Relaxed crystal structures

Nb2Cr4C3 (P-3m1), relaxed in r2SCAN:
{"group": "P-3m1", "cell": {"a": 2.971, "c": 13.538}, "sites": [["Nb", "2d", "1/3", "2/3", 0.2445], ["Cr", "2d", "1/3", "2/3", 0.5824], ["Cr", "2d", "1/3", "2/3", 0.9237], ["C", "1a", 0, 0, 0], ["C", "2c", 0, 0, 0.3429]]}

Nb2Cr4C3 (P4/mmm), relaxed in r2SCAN:
{"group": "P4/mmm", "cell": {"a": 3.1, "c": 11.236}, "sites": [["Cr", "1a", 0, 0, 0], ["C", "1c", 0.5, 0.5, 0], ["Nb", "2h", 0.5, 0.5, 0.1826], ["C", "2g", 0, 0, 0.1894], ["Cr", "2g", 0, 0, 0.3734], ["Cr", "1d", 0.5, 0.5, 0.5]]}

Nb2Cr4C3 (P4mm), relaxed in r2SCAN:
{"group": "P4mm", "cell": {"a": 3.091, "c": 11.096}, "sites": [["Nb", "1a", 0, 0, 0.003], ["C", "1b", 0.5, 0.5, 1.0027], ["Nb", "1b", 0.5, 0.5, 0.208], ["C", "1a", 0, 0, 0.2041], ["Cr", "1a", 0, 0, 0.3939], ["C", "1b", 0.5, 0.5, 0.3981], ["Cr", "1b", 0.5, 0.5, 0.5686], ["Cr", "1a", 0, 0, 0.6937], ["Cr", "1b", 0.5, 0.5, 0.8188]]}

Nb2Cr4C3 (P4/nmm), relaxed in r2SCAN:
{"group": "P4/nmm", "origin": 2, "cell": {"a": 3.097, "c": 88.514}, "sites": [["Nb", "2c", 0.25, 0.25, 0.0137], ["C", "2c", 0.25, 0.25, 0.9869], ["Cr", "2c", 0.25, 0.25, 0.9627], ["C", "2c", 0.25, 0.25, 0.0373], ["Nb", "2c", 0.25, 0.25, 0.061], ["C", "2c", 0.25, 0.25, 0.9384], ["Nb", "2c", 0.25, 0.25, 0.9116], ["C", "2c", 0.25, 0.25, 0.0878], ["Cr", "2c", 0.25, 0.25, 0.112], ["C", "2c", 0.25, 0.25, 0.8879], ["Nb", "2c", 0.25, 0.25, 0.8643], ["C", "2c", 0.25, 0.25, 0.1363], ["Nb", "2c", 0.25, 0.25, 0.1631], ["C", "2c", 0.25, 0.25, 0.8375], ["Cr", "2c", 0.25, 0.25, 0.8133], ["C", "2c", 0.25, 0.25, 0.1868], ["Nb", "2c", 0.25, 0.25, 0.2103], ["C", "2c", 0.25, 0.25, 0.7889], ["Nb", "2c", 0.25, 0.25, 0.7625], ["C", "2c", 0.25, 0.25, 0.2372], ["Cr", "2c", 0.25, 0.25, 0.2612], ["C", "2c", 0.25, 0.25, 0.7386], ["Nb", "2c", 0.25, 0.25, 0.7156], ["C", "2c", 0.25, 0.25, 0.2856], ["Cr", "2c", 0.25, 0.25, 0.3089], ["Cr", "2c", 0.25, 0.25, 0.6754], ["Cr", "2c", 0.25, 0.25, 0.3417], ["Cr", "2c", 0.25, 0.25, 0.6417], ["Cr", "2c", 0.25, 0.25, 0.375], ["Cr", "2c", 0.25, 0.25, 0.6084], ["Cr", "2c", 0.25, 0.25, 0.4083], ["Cr", "2c", 0.25, 0.25, 0.575], ["Cr", "2c", 0.25, 0.25, 0.4416], ["Cr", "2c", 0.25, 0.25, 0.5417], ["Cr", "2c", 0.25, 0.25, 0.475], ["Cr", "2c", 0.25, 0.25, 0.5083]]}

Nb2Cr4C3 (P21/m), relaxed in r2SCAN:
{"group": "P2_1/m", "cell": {"a": 6.112, "b": 3.102, "c": 22.182, "beta": 89.15}, "sites": [["Cr", "2e", 0.1332, 0.25, 0.0486], ["Nb", "2e", 0.6309, 0.25, 0.0491], ["C", "2e", 0.3725, 0.75, 0.0511], ["C", "2e", 0.8891, 0.75, 0.0461], ["Cr", "2e", 0.3922, 0.75, 0.1473], ["Nb", "2e", 0.8984, 0.75, 0.145], ["C", "2e", 0.1525, 0.25, 0.1459], ["C", "2e", 0.6339, 0.25, 0.1473], ["Nb", "2e", 0.1413, 0.25, 0.2431], ["Nb", "2e", 0.6375, 0.25, 0.2434], ["C", "2e", 0.3892, 0.75, 0.2456], ["C", "2e", 0.8899, 0.75, 0.2457], ["Cr", "2e", 0.3834, 0.75, 0.3388], ["Cr", "2e", 0.8836, 0.75, 0.3376], ["Cr", "2e", 0.1304, 0.25, 0.3986], ["Cr", "2e", 0.6304, 0.25, 0.3986], ["Cr", "2e", 0.3767, 0.75, 0.4677], ["Cr", "2e", 0.8768, 0.75, 0.4674]]}

Nb2Cr4C3 (C2/m), relaxed in r2SCAN:
{"group": "C2/m", "cell": {"a": 5.236, "b": 3.047, "c": 13.962, "beta": 95.97}, "sites": [["Nb", "4i", 0.3081, 0, 0.9029], ["Cr", "4i", 0.0741, 0, 0.2654], ["Cr", "4i", 0.3343, 0, 0.5762], ["C", "2a", 0, 0, 0], ["C", "4i", 0.3885, 0, 0.1965]]}

Nb2Cr4C3 (Amm2), relaxed in r2SCAN:
{"group": "Amm2", "cell": {"a": 3.138, "b": 3.029, "c": 23.306}, "sites": [["Nb", "2a", 0, 0, 0], ["C", "2b", 0.5, 0, 0.4985], ["Nb", "2b", 0.5, 0, 0.5925], ["C", "2a", 0, 0, 0.093], ["Cr", "2a", 0, 0, 0.1806], ["Cr", "2b", 0.5, 0, 0.7522], ["C", "2a", 0, 0, 0.2715], ["Cr", "2a", 0, 0, 0.8376], ["Cr", "2b", 0.5, 0, 0.4111]]}

Nb2Cr4C3 (P4/nmm), relaxed in r2SCAN:
{"group": "P4/nmm", "origin": 2, "cell": {"a": 3.09, "c": 21.978}, "sites": [["Cr", "2c", 0.25, 0.25, 0.0448], ["C", "2c", 0.25, 0.25, 0.9557], ["Nb", "2c", 0.25, 0.25, 0.8574], ["C", "2c", 0.25, 0.25, 0.1442], ["Nb", "2c", 0.25, 0.25, 0.2447], ["C", "2c", 0.25, 0.25, 0.7545], ["Cr", "2c", 0.25, 0.25, 0.6629], ["Cr", "2c", 0.25, 0.25, 0.3977], ["Cr", "2c", 0.25, 0.25, 0.5327]]}

Nb2Cr4C3 (C2/m), relaxed in r2SCAN:
{"group": "C2/m", "cell": {"a": 9, "b": 2.922, "c": 7.505, "beta": 96.05}, "sites": [["Nb", "4i", 0.4224, 0, 0.2671], ["Cr", "4i", 0.1388, 0, 0.0878], ["Cr", "4i", 0.148, 0, 0.4407], ["C", "4i", 0.7281, 0, 0.2992], ["C", "2b", 0, 0.5, 0]]}

Nb2Cr4C3 (Pmma), relaxed in r2SCAN:
{"group": "Pmma", "cell": {"a": 4.368, "b": 4.375, "c": 22.194}, "sites": [["Cr", "2e", 0.25, 0, 0.0492], ["Nb", "2f", 0.25, 0.5, 0.9516], ["C", "2e", 0.25, 0, 0.9536], ["C", "2f", 0.25, 0.5, 0.0505], ["Cr", "2f", 0.25, 0.5, 0.1452], ["Nb", "2e", 0.25, 0, 0.8546], ["C", "2e", 0.25, 0, 0.1461], ["C", "2f", 0.25, 0.5, 0.8531], ["Nb", "2e", 0.25, 0, 0.2418], ["Nb", "2f", 0.25, 0.5, 0.7579], ["C", "2e", 0.25, 0, 0.7536], ["C", "2f", 0.25, 0.5, 0.245], ["Cr", "2e", 0.25, 0, 0.6621], ["Cr", "2f", 0.25, 0.5, 0.3374], ["Cr", "2e", 0.25, 0, 0.3986], ["Cr", "2f", 0.25, 0.5, 0.6013], ["Cr", "2e", 0.25, 0, 0.5325], ["Cr", "2f", 0.25, 0.5, 0.4674]]}

Nb2Cr4C3 (P4/mmm), no spin, relaxed in r2SCAN:
{"group": "P4/mmm", "cell": {"a": 3.059, "c": 10.526}, "sites": [["Cr", "1a", 0, 0, 0], ["C", "1c", 0.5, 0.5, 0], ["Nb", "2h", 0.5, 0.5, 0.2003], ["C", "2g", 0, 0, 0.1961], ["Cr", "2g", 0, 0, 0.3816], ["Cr", "1d", 0.5, 0.5, 0.5]]}

Nb2Cr4C3 (P-3m1), no spin, relaxed in r2SCAN:
{"group": "P-3m1", "cell": {"a": 3.018, "c": 12.533}, "sites": [["Nb", "2d", "1/3", "2/3", 0.1086], ["Cr", "2c", 0, 0, 0.2901], ["Cr", "2d", "1/3", "2/3", 0.5651], ["C", "1a", 0, 0, 0], ["C", "2d", "1/3", "2/3", 0.7766]]}

Nb2Cr4C3 (Pnma), relaxed in r2SCAN:
{"group": "Pnma", "cell": {"a": 14.419, "b": 3.056, "c": 9.455}, "sites": [["Nb", "4c", 0.0097, 0.25, 0.1385], ["Nb", "4c", 0.176, 0.25, 0.9156], ["Cr", "4c", 0.1468, 0.25, 0.4259], ["Cr", "4c", 0.315, 0.25, 0.6951], ["Cr", "4c", 0.3584, 0.25, 0.1532], ["Cr", "4c", 0.483, 0.25, 0.903], ["C", "4c", 0.0756, 0.25, 0.7506], ["C", "4c", 0.2506, 0.25, 0.2823], ["C", "4c", 0.4053, 0.25, 0.5296]]}

Nb2Cr4C3 (Pnma), no spin, relaxed in r2SCAN:
{"group": "Pnma", "cell": {"a": 14.074, "b": 3.003, "c": 9.338}, "sites": [["Nb", "4c", 0.0094, 0.25, 0.1456], ["Nb", "4c", 0.1813, 0.25, 0.9198], ["Cr", "4c", 0.1463, 0.25, 0.4275], ["Cr", "4c", 0.3169, 0.25, 0.695], ["Cr", "4c", 0.3551, 0.25, 0.149], ["Cr", "4c", 0.4817, 0.25, 0.9045], ["C", "4c", 0.079, 0.25, 0.7446], ["C", "4c", 0.2466, 0.25, 0.2818], ["C", "4c", 0.4053, 0.25, 0.531]]}

Nb2CrC3 (I4/mmm), relaxed in r2SCAN:
{"group": "I4/mmm", "cell": {"a": 3.128, "c": 13.175}, "sites": [["Cr", "2a", 0, 0, 0], ["C", "2b", 0, 0, 0.5], ["C", "4e", 0, 0, 0.1622], ["Nb", "4e", 0, 0, 0.3413]]}
